Relaxed structures from a DFT study of SF6 adsorbed on a free monolayer of MoS2

They can include metastable forms and reference structures, such as a clean host or a free molecule. Learned potentials proposed many of the starting structures, and made any amorphous part.

A slab (F6Mo16S33), relaxed in r2SCAN+rVV10 with the first atom held:
55
Lattice="12.6927 0 0 -6.3464 10.9922 0 0 0 24" pbc="T T F"
S 1.587 0.916 5
S 4.76 0.915 5
S 7.933 0.916 4.999
S 11.107 0.915 5
S 0.001 3.662 4.999
S 3.174 3.663 5.002
S 6.346 3.663 5.001
S 9.519 3.662 4.999
S -1.586 6.41 4.997
S 1.588 6.41 5
S 4.76 6.41 5.002
S 7.932 6.41 5
S -3.173 9.159 4.998
S 0.001 9.159 4.997
S 3.175 9.158 4.999
S 6.346 9.158 5
Mo 0 1.831 6.555
Mo 3.173 1.83 6.557
Mo 6.347 1.83 6.556
Mo 9.52 1.831 6.555
Mo -1.586 4.578 6.553
Mo 1.587 4.579 6.556
Mo 4.76 4.579 6.557
Mo 7.933 4.579 6.556
Mo -3.173 7.327 6.553
Mo 0 7.327 6.553
Mo 3.173 7.327 6.556
Mo 6.347 7.327 6.556
Mo -4.76 10.075 6.554
Mo -1.586 10.075 6.554
Mo 1.588 10.075 6.553
Mo 4.76 10.075 6.555
S 1.587 0.914 8.111
S 4.76 0.913 8.112
S 7.934 0.913 8.11
S 11.106 0.915 8.111
S -0.001 3.663 8.111
S 3.173 3.663 8.112
S 6.347 3.662 8.112
S 9.521 3.663 8.11
S -1.587 6.409 8.106
S 1.585 6.412 8.112
S 4.76 6.411 8.112
S 7.935 6.412 8.112
S -3.174 9.159 8.107
S 0.002 9.159 8.106
S 3.173 9.159 8.111
S 6.347 9.159 8.111
F -0.442 7.538 11.057
F -2.668 7.561 11.113
F -1.536 9.478 11.09
S -1.526 8.19 11.996
F -1.516 6.902 12.9
F -2.608 8.841 12.933
F -0.383 8.818 12.876

A slab (F6Mo16S33), relaxed in r2SCAN+rVV10 with the first atom held:
55
Lattice="12.6927 0 0 -6.3464 10.9922 0 0 0 24" pbc="T T F"
S 1.587 0.916 5
S 4.759 0.916 5
S 7.933 0.916 4.999
S 11.106 0.916 4.999
S 0 3.664 5
S 3.173 3.664 5.002
S 6.345 3.664 5
S 9.519 3.664 4.999
S -1.587 6.412 5
S 1.587 6.412 5.002
S 4.759 6.412 5.002
S 7.933 6.412 5
S -3.173 9.16 5.001
S -0.001 9.159 5
S 3.173 9.159 5
S 6.346 9.159 5
Mo 0 1.832 6.554
Mo 3.173 1.832 6.556
Mo 6.346 1.832 6.554
Mo 9.519 1.832 6.555
Mo -1.587 4.58 6.554
Mo 1.586 4.58 6.557
Mo 4.76 4.58 6.557
Mo 7.932 4.58 6.554
Mo -3.173 7.328 6.556
Mo 0 7.328 6.556
Mo 3.173 7.328 6.557
Mo 6.346 7.328 6.556
Mo -4.76 10.076 6.556
Mo -1.587 10.076 6.556
Mo 1.586 10.076 6.554
Mo 4.759 10.076 6.554
S 1.586 0.916 8.111
S 4.76 0.916 8.111
S 7.931 0.915 8.107
S 11.107 0.915 8.108
S -0.002 3.663 8.112
S 3.173 3.664 8.112
S 6.347 3.663 8.111
S 9.519 3.666 8.108
S -1.587 6.411 8.111
S 1.586 6.412 8.112
S 4.76 6.412 8.112
S 7.933 6.411 8.111
S -3.174 9.16 8.111
S 0 9.161 8.111
S 3.173 9.162 8.111
S 6.346 9.161 8.111
F 9.501 0.519 11.087
F 8.387 2.448 11.091
F 10.614 2.449 11.101
S 9.497 1.801 12.003
F 8.38 1.154 12.902
F 10.606 1.155 12.912
F 9.493 3.082 12.916

A slab (F6Mo16S33), relaxed in r2SCAN+rVV10 with the first atom held:
55
Lattice="12.6927 0 0 -6.3464 10.9922 0 0 0 24" pbc="T T F"
S 1.587 0.916 5
S 4.76 0.916 5
S 7.933 0.916 4.999
S 11.107 0.916 5
S 0.001 3.663 4.999
S 3.174 3.665 5
S 6.347 3.665 5
S 9.519 3.663 4.999
S -1.587 6.412 4.999
S 1.587 6.412 5
S 4.76 6.412 5.001
S 7.933 6.412 5
S -3.173 9.16 5
S 0 9.16 4.999
S 3.174 9.16 5
S 6.347 9.16 5
Mo 0.001 1.832 6.555
Mo 3.173 1.833 6.555
Mo 6.347 1.832 6.554
Mo 9.52 1.832 6.555
Mo -1.586 4.579 6.553
Mo 1.587 4.58 6.555
Mo 4.76 4.58 6.556
Mo 7.934 4.58 6.555
Mo -3.173 7.328 6.555
Mo 0 7.328 6.554
Mo 3.173 7.328 6.556
Mo 6.347 7.328 6.556
Mo -4.759 10.076 6.555
Mo -1.586 10.076 6.556
Mo 1.587 10.076 6.554
Mo 4.76 10.076 6.556
S 1.588 0.916 8.111
S 4.76 0.918 8.109
S 7.933 0.915 8.111
S 11.106 0.916 8.111
S 0 3.664 8.11
S 3.173 3.664 8.111
S 6.347 3.664 8.111
S 9.52 3.664 8.11
S -1.586 6.41 8.108
S 1.586 6.413 8.111
S 4.76 6.412 8.111
S 7.934 6.412 8.111
S -3.174 9.161 8.111
S 0.003 9.16 8.107
S 3.173 9.161 8.111
S 6.347 9.161 8.111
F -1.518 8.034 10.95
F -1.478 10.263 10.962
F 0.291 9.113 11.671
S -1.239 9.138 12.04
F -2.77 9.164 12.402
F -1 8.015 13.115
F -0.961 10.24 13.127

A slab (F6Mo16S33), relaxed in r2SCAN+rVV10 with the first atom held:
55
Lattice="12.6927 0 0 -6.3464 10.9922 0 0 0 24" pbc="T T F"
S 1.587 0.916 5
S 4.761 0.915 4.998
S 7.934 0.915 4.999
S 11.108 0.916 4.999
S 0.001 3.663 4.999
S 3.175 3.664 4.998
S 6.347 3.663 4.998
S 9.521 3.664 4.998
S -1.585 6.412 4.999
S 1.588 6.412 4.999
S 4.761 6.412 4.999
S 7.934 6.413 4.998
S -3.171 9.16 4.999
S 0.002 9.16 4.999
S 3.174 9.16 4.998
S 6.348 9.16 4.998
Mo 0.001 1.832 6.556
Mo 3.175 1.832 6.554
Mo 6.348 1.832 6.554
Mo 9.521 1.832 6.553
Mo -1.585 4.58 6.554
Mo 1.588 4.58 6.554
Mo 4.761 4.58 6.554
Mo 7.934 4.58 6.552
Mo -3.172 7.328 6.554
Mo 0.002 7.328 6.555
Mo 3.175 7.328 6.554
Mo 6.348 7.328 6.554
Mo -4.758 10.075 6.554
Mo -1.585 10.076 6.554
Mo 1.588 10.076 6.554
Mo 4.761 10.075 6.553
S 1.59 0.914 8.108
S 4.761 0.916 8.11
S 7.935 0.916 8.11
S 11.106 0.914 8.108
S 0.003 3.665 8.11
S 3.175 3.664 8.11
S 6.348 3.664 8.109
S 9.518 3.665 8.107
S -1.585 6.412 8.11
S 1.588 6.412 8.11
S 4.761 6.412 8.109
S 7.934 6.412 8.109
S -3.172 9.16 8.11
S 0.001 9.16 8.11
S 3.175 9.16 8.11
S 6.347 9.161 8.11
F 0.124 1.616 10.918
F 10.959 2.851 10.926
F 10.938 0.8 11.792
S -0.891 2.096 12.024
F -0.027 3.392 12.249
F -0.051 1.342 13.12
F 10.79 2.576 13.128
